Relaxed structures: In0.9375Al0.0625As0.6875P0.3125/InAs0.5P0.5 on AlP0.25Sb0.75(001)

Each layer is strained to the substrate's lattice, and an alloy is one quasirandom cell.

Bulk In0.9375Al0.0625As0.6875P0.3125, strained in its (001) plane (1 Al, 11 As, 15 In and 5 P atoms), relaxed in r2SCAN+rVV10:
32
Lattice="8.4697 0 0 0 8.4697 0 0 0 11.9997" pbc="T T T"
In 8.425 0.004 0.8
In 8.468 4.232 0.831
In 4.237 4.275 0.788
In 4.275 8.426 0.756
P 2.134 4.235 2.247
As 2.142 0.006 2.279
P 6.324 0.005 2.281
P 6.336 4.235 2.251
In 6.285 2.14 3.73
In 2.144 6.296 3.741
In 6.326 6.337 3.704
In 2.186 2.181 3.767
As 8.462 2.123 5.209
As 8.46 6.346 5.212
P 4.245 2.228 5.302
As 4.245 6.247 5.311
In 4.235 0.046 6.689
Al 4.241 4.188 6.696
In 0.001 8.466 6.736
In 8.464 4.238 6.751
As 2.234 4.234 8.155
As 6.235 4.234 8.155
As 2.133 8.464 8.25
As 6.338 8.464 8.25
In 2.135 2.138 9.743
In 6.334 2.145 9.734
In 2.183 6.327 9.771
In 6.289 6.32 9.761
As 4.241 2.125 11.29
As 8.464 2.136 11.261
P 4.242 6.34 11.286
As 8.464 6.334 11.256

A superlattice of the two layers (1 Al, 29 As, 47 In and 19 P atoms), relaxed in r2SCAN:
96
Lattice="8.4697 0 0 0 8.4697 0 0 0 35.9359" pbc="T T T"
In 4.266 8.436 0.749
In 8.432 0.012 0.835
In 8.467 4.228 0.843
In 4.237 4.271 0.785
As 2.152 0.011 2.296
P 6.312 0.01 2.282
P 2.137 4.233 2.251
P 6.331 4.234 2.253
In 6.282 2.141 3.733
In 2.147 6.295 3.742
In 6.32 6.34 3.701
In 2.188 2.185 3.774
As 8.46 2.124 5.208
As 8.458 6.346 5.205
P 4.246 2.229 5.305
As 4.245 6.248 5.311
In 4.235 0.047 6.687
Al 4.242 4.188 6.689
In 8.463 4.24 6.744
In 0 8.464 6.731
As 2.235 4.235 8.144
As 6.233 4.236 8.143
As 2.133 8.464 8.243
As 6.337 8.464 8.243
In 2.138 2.141 9.73
In 6.332 2.148 9.719
In 6.286 6.317 9.748
In 2.186 6.324 9.759
As 8.463 2.145 11.235
As 8.464 6.323 11.231
As 4.242 2.126 11.28
P 4.243 6.336 11.277
In 8.422 0.003 12.749
In 4.278 8.425 12.741
In 8.468 4.231 12.815
In 4.237 4.273 12.784
As 2.121 0.005 14.23
P 6.345 0.004 14.248
P 2.129 4.23 14.239
P 6.341 4.231 14.243
In 6.31 2.126 15.711
In 2.16 2.158 15.738
In 2.118 6.312 15.704
In 6.352 6.345 15.676
P 4.239 2.13 17.219
As 8.465 2.132 17.227
As 4.24 6.338 17.225
As 8.464 6.334 17.225
In 4.232 0.04 18.692
In 4.208 4.187 18.74
In 0.002 8.462 18.742
In 0.03 4.239 18.791
P 2.136 4.234 20.241
As 2.134 0 20.26
As 6.338 4.234 20.276
As 6.335 8.468 20.26
In 2.121 2.169 21.739
In 6.352 2.113 21.8
In 2.165 6.3 21.754
In 6.302 6.354 21.814
As 0.02 2.132 23.305
As 4.216 2.13 23.307
As 0.018 6.337 23.277
P 4.215 6.336 23.282
In 4.231 4.286 24.808
In 4.186 8.416 24.762
In 0.053 8.462 24.81
In 0.002 4.243 24.855
P 2.132 4.251 26.274
P 6.336 4.254 26.271
P 2.136 8.452 26.28
As 6.338 8.454 26.274
In 2.165 2.12 27.692
In 6.304 2.167 27.74
In 2.122 6.349 27.74
In 6.35 6.306 27.789
As 0.016 2.134 29.206
P 4.217 2.135 29.21
P 0.018 6.336 29.2
P 4.218 6.337 29.208
In 4.232 8.468 30.625
In 4.181 4.24 30.677
In 0.057 4.286 30.718
In 0.002 8.419 30.668
P 2.131 4.259 32.209
As 6.342 4.256 32.17
As 2.131 8.454 32.191
As 6.339 8.451 32.183
In 6.355 2.127 33.683
In 2.116 2.157 33.663
In 2.163 6.321 33.727
In 6.308 6.344 33.746
As 0.003 2.125 35.219
As 4.233 2.13 35.203
P 4.234 6.341 35.227
As 0.002 6.35 35.24
